Relaxed structures: Pd(111) on MoC(10−10) (tungsten carbide structure)

The metal film is strained to fit the substrate, and the learned potential PET-MAD placed it. DFT then relaxed the substrate's upper half and the film's two nearest planes, with the rest of the film rigid.

The substrate's slab alone (40 C and 40 Mo atoms), relaxed in r2SCAN+rVV10:
80
Lattice="-5.8119 5.6298 0 -8.7179 -5.6298 0 0 0 27.8496" pbc="T T F"
C -11.619 -2.814 5.5
C -8.713 -2.814 5.5
C -5.808 -2.814 5.5
C -14.525 0.001 5.5
C -11.619 0.001 5.5
C -8.713 0.001 5.5
C -5.807 0.001 5.5
C -2.901 0.001 5.5
C -8.713 2.816 5.5
C -5.807 2.816 5.5
Mo -10.166 -4.221 5.885
Mo -7.26 -4.221 5.885
Mo -13.072 -1.406 5.885
Mo -10.166 -1.406 5.885
Mo -7.26 -1.406 5.885
Mo -4.354 -1.406 5.885
Mo -10.166 1.409 5.885
Mo -7.26 1.409 5.885
Mo -4.354 1.409 5.885
Mo -7.26 4.223 5.885
Mo -8.718 -2.815 8.004
Mo -5.812 -2.815 8.004
Mo -11.624 0 8.004
Mo -8.718 0 8.004
Mo -5.812 0 8.004
Mo -2.906 0 8.004
Mo 0 0 8.004
Mo -8.718 2.814 8.004
Mo -5.812 2.814 8.004
Mo -2.906 2.814 8.004
C -7.265 -4.222 8.832
C -10.171 -1.407 8.832
C -7.265 -1.407 8.832
C -4.359 -1.407 8.832
C -10.171 1.407 8.832
C -7.265 1.407 8.832
C -4.359 1.407 8.832
C -1.453 1.407 8.832
C -7.265 4.222 8.832
C -4.359 4.222 8.832
Mo -10.171 -2.816 10.523
Mo -7.265 -2.816 10.523
Mo -4.359 -2.816 10.523
Mo -13.077 -0.001 10.523
Mo -10.171 -0.001 10.523
Mo -7.265 -0.001 10.523
Mo -4.359 -0.001 10.523
Mo -1.453 -0.001 10.523
Mo -7.265 2.814 10.523
Mo -4.359 2.814 10.523
C -8.718 -4.223 11.348
C -11.624 -1.408 11.348
C -8.718 -1.408 11.348
C -5.812 -1.408 11.348
C -2.906 -1.408 11.348
C -11.624 1.407 11.348
C -8.718 1.407 11.348
C -5.812 1.406 11.348
C -2.906 1.407 11.348
C -5.812 4.221 11.348
Mo -8.718 -2.816 13.057
Mo -5.812 -2.817 13.057
Mo -11.624 -0.002 13.057
Mo -8.718 -0.002 13.057
Mo -5.812 -0.002 13.057
Mo -2.906 -0.002 13.057
Mo -8.718 2.813 13.057
Mo -5.812 2.813 13.057
Mo -2.906 2.813 13.057
Mo -5.812 5.628 13.057
C -7.265 -4.224 13.652
C -10.171 -1.409 13.652
C -7.265 -1.409 13.652
C -4.359 -1.409 13.652
C -10.171 1.406 13.652
C -7.265 1.406 13.652
C -4.359 1.406 13.652
C -1.454 1.406 13.652
C -7.265 4.221 13.652
C -4.359 4.221 13.652

The strained film alone (48 Pd atoms), relaxed in r2SCAN+rVV10:
48
Lattice="-5.8119 5.6298 0 -8.7179 -5.6298 0 0 0 27.8496" pbc="T T F"
Pd -8.537 -4.797 16.027
Pd -10.475 -2.921 16.027
Pd -7.811 -1.982 16.027
Pd -12.412 -1.044 16.027
Pd -5.147 -1.044 16.027
Pd -9.748 -0.106 16.027
Pd -2.483 -0.106 16.027
Pd -7.085 0.833 16.027
Pd -11.686 1.771 16.027
Pd -4.421 1.771 16.027
Pd -9.022 2.709 16.027
Pd -6.358 3.647 16.027
Pd -7.57 -3.615 18.228
Pd -4.906 -2.677 18.228
Pd -9.507 -1.738 18.228
Pd -6.843 -0.8 18.228
Pd -11.444 0.138 18.228
Pd -4.18 0.138 18.228
Pd -8.781 1.076 18.228
Pd -1.516 1.077 18.228
Pd -6.117 2.015 18.228
Pd -3.453 2.953 18.228
Pd -8.054 3.891 18.228
Pd -5.39 4.83 18.228
Pd -9.239 -3.355 20.399
Pd -6.576 -2.417 20.399
Pd -11.177 -1.478 20.399
Pd -3.912 -1.478 20.399
Pd -8.513 -0.54 20.399
Pd -1.248 -0.54 20.399
Pd -13.114 0.398 20.399
Pd -5.849 0.398 20.399
Pd -10.45 1.336 20.399
Pd -3.185 1.336 20.399
Pd -7.786 2.275 20.399
Pd -5.123 3.213 20.399
Pd -8.836 -4.919 22.646
Pd -6.172 -3.981 22.646
Pd -10.773 -3.042 22.646
Pd -8.109 -2.104 22.646
Pd -12.71 -1.166 22.646
Pd -5.446 -1.166 22.646
Pd -10.047 -0.227 22.646
Pd -2.782 -0.227 22.646
Pd -7.383 0.711 22.646
Pd -4.719 1.649 22.646
Pd -9.32 2.587 22.646
Pd -6.656 3.526 22.646
